Relaxed structures from a DFT study of NH adsorbed on Si-terminated NiSi2(111)

They can include metastable forms and reference structures, such as a clean host or a free molecule. Learned potentials proposed many of the starting structures, and made any amorphous part.

A slab (HNNi36Si72), relaxed in rev-vdW-DF2 with the first 54 atoms held:
110
Lattice="11.5344 0 0 -5.7672 9.9891 0 0 0 25" pbc="T T F"
Si 0 2.22 6
Si 3.845 2.22 6
Si 7.69 2.22 6
Si -1.922 5.55 6
Si 1.922 5.55 6
Si 5.767 5.55 6
Si -3.845 8.879 6
Si 0 8.879 6
Si 3.845 8.879 6
Ni 1.922 1.11 6.785
Ni 5.767 1.11 6.785
Ni 9.612 1.11 6.785
Ni 0 4.44 6.785
Ni 3.845 4.44 6.785
Ni 7.69 4.44 6.785
Ni -1.922 7.769 6.785
Ni 1.922 7.769 6.785
Ni 5.767 7.769 6.785
Si 0 0 7.57
Si 3.845 0 7.57
Si 7.69 0 7.57
Si -1.922 3.33 7.57
Si 1.922 3.33 7.57
Si 5.767 3.33 7.57
Si -3.845 6.659 7.57
Si 0 6.659 7.57
Si 3.845 6.659 7.57
Si 1.922 1.11 9.139
Si 5.767 1.11 9.139
Si 9.612 1.11 9.139
Si 0 4.44 9.139
Si 3.845 4.44 9.139
Si 7.69 4.44 9.139
Si -1.922 7.769 9.139
Si 1.922 7.769 9.139
Si 5.767 7.769 9.139
Ni 0 0 9.924
Ni 3.845 0 9.924
Ni 7.69 0 9.924
Ni -1.922 3.33 9.924
Ni 1.922 3.33 9.924
Ni 5.767 3.33 9.924
Ni -3.845 6.659 9.924
Ni 0 6.659 9.924
Ni 3.845 6.659 9.924
Si 0 2.22 10.709
Si 3.845 2.22 10.709
Si 7.69 2.22 10.709
Si -1.922 5.55 10.709
Si 1.922 5.55 10.709
Si 5.767 5.55 10.709
Si -3.845 8.879 10.709
Si 0 8.879 10.709
Si 3.845 8.879 10.709
Si 0.029 0.006 12.278
Si -1.875 3.298 12.279
Si 1.962 3.319 12.27
Si 5.802 3.312 12.274
Si -3.824 6.636 12.277
Si 0.028 6.627 12.273
Si 3.878 6.645 12.275
Si -1.908 9.979 12.273
Si 1.955 9.973 12.263
Ni -1.895 5.508 13.049
Ni -3.836 8.867 13.048
Ni 0.03 8.861 13.028
Ni 0.068 2.222 13.122
Ni 3.88 2.206 13.057
Ni 7.728 2.189 13.063
Ni 1.96 5.533 13.055
Ni 5.793 5.525 13.069
Ni 3.871 8.873 13.06
Si -1.909 7.739 13.772
Si 1.954 7.751 13.85
Si 1.987 1.077 13.931
Si 5.8 1.088 13.854
Si 9.666 1.102 13.87
Si 3.866 4.412 13.873
Si 7.725 4.408 13.853
Si 0.039 4.453 13.929
Si 5.791 7.755 13.852
Si 0.045 8.847 15.345
Si 3.911 2.203 15.447
Si 7.754 2.154 15.446
Si -1.875 5.482 15.444
Si 1.993 5.526 15.45
Si 5.825 5.524 15.441
Si -3.827 8.867 15.444
Si 3.873 8.878 15.446
Si 0.1 2.222 15.524
Ni -1.952 7.695 15.989
Ni 7.731 4.358 16.147
Ni 5.772 7.757 16.146
Ni 5.821 1.037 16.16
Ni 9.703 1.102 16.173
Ni 3.919 4.422 16.17
Ni 1.939 7.763 16.155
Ni 2.043 1.063 16.261
Ni 0.07 4.482 16.262
Si -1.86 3.317 16.924
Si 2.003 3.32 16.942
Si 5.812 3.261 16.875
Si 3.859 6.647 16.877
Si 7.658 6.583 16.879
Si -5.696 9.964 16.92
Si 1.992 9.97 16.925
Si -0.029 6.89 17.072
Si -1.687 9.763 17.077
N -1.199 8.127 17.878
H -1.772 7.791 18.664

A slab (HNNi36Si72), relaxed in rev-vdW-DF2 with the first 54 atoms held:
110
Lattice="11.5344 0 0 -5.7672 9.9891 0 0 0 25" pbc="T T F"
Si 0 2.22 6
Si 3.845 2.22 6
Si 7.69 2.22 6
Si -1.922 5.55 6
Si 1.922 5.55 6
Si 5.767 5.55 6
Si -3.845 8.879 6
Si 0 8.879 6
Si 3.845 8.879 6
Ni 1.922 1.11 6.785
Ni 5.767 1.11 6.785
Ni 9.612 1.11 6.785
Ni 0 4.44 6.785
Ni 3.845 4.44 6.785
Ni 7.69 4.44 6.785
Ni -1.922 7.769 6.785
Ni 1.922 7.769 6.785
Ni 5.767 7.769 6.785
Si 0 0 7.57
Si 3.845 0 7.57
Si 7.69 0 7.57
Si -1.922 3.33 7.57
Si 1.922 3.33 7.57
Si 5.767 3.33 7.57
Si -3.845 6.659 7.57
Si 0 6.659 7.57
Si 3.845 6.659 7.57
Si 1.922 1.11 9.139
Si 5.767 1.11 9.139
Si 9.612 1.11 9.139
Si 0 4.44 9.139
Si 3.845 4.44 9.139
Si 7.69 4.44 9.139
Si -1.922 7.769 9.139
Si 1.922 7.769 9.139
Si 5.767 7.769 9.139
Ni 0 0 9.924
Ni 3.845 0 9.924
Ni 7.69 0 9.924
Ni -1.922 3.33 9.924
Ni 1.922 3.33 9.924
Ni 5.767 3.33 9.924
Ni -3.845 6.659 9.924
Ni 0 6.659 9.924
Ni 3.845 6.659 9.924
Si 0 2.22 10.709
Si 3.845 2.22 10.709
Si 7.69 2.22 10.709
Si -1.922 5.55 10.709
Si 1.922 5.55 10.709
Si 5.767 5.55 10.709
Si -3.845 8.879 10.709
Si 0 8.879 10.709
Si 3.845 8.879 10.709
Si -1.891 3.314 12.275
Si 1.95 3.312 12.275
Si 5.802 3.313 12.27
Si -3.808 6.643 12.277
Si 0.027 6.641 12.275
Si 3.873 6.643 12.271
Si -5.736 9.97 12.271
Si -1.888 9.971 12.268
Si 1.956 9.97 12.271
Ni 3.885 2.198 13.042
Ni 0.029 2.2 13.058
Ni 7.723 2.2 13.06
Ni -1.884 5.527 13.078
Ni 1.949 5.531 13.061
Ni 5.798 5.534 13.057
Ni -3.806 8.867 13.069
Ni 0.034 8.861 13.058
Ni 3.879 8.858 13.068
Si 3.875 4.419 13.845
Si 1.958 1.102 13.864
Si 5.806 1.085 13.851
Si 9.654 1.091 13.86
Si 0.035 4.415 13.893
Si 7.721 4.421 13.851
Si 1.957 7.744 13.862
Si -1.883 7.751 13.867
Si 5.807 7.752 13.859
Si 0.051 2.196 15.439
Si 3.952 2.163 15.409
Si 7.752 2.196 15.435
Si 1.968 5.516 15.432
Si 5.797 5.531 15.442
Si 0.056 8.838 15.438
Si -1.877 5.53 15.466
Si 3.904 8.842 15.451
Si -3.798 8.878 15.457
Ni 3.879 4.388 16.142
Ni 7.713 4.42 16.147
Ni 1.992 1.129 16.172
Ni 5.855 1.063 16.158
Ni 9.673 1.074 16.158
Ni 0.015 4.425 16.186
Ni 1.984 7.725 16.162
Ni 5.82 7.75 16.163
Ni -1.877 7.76 16.169
Si 3.898 0.002 16.899
Si 5.794 3.294 16.885
Si 9.606 3.29 16.906
Si -3.801 6.639 16.88
Si 3.899 6.612 16.927
Si 1.99 9.946 16.867
Si -5.696 9.974 16.918
Si 2.027 3.312 17.016
Si 0.06 6.655 16.952
N 0.957 4.16 18.027
H 0.368 3.699 18.73
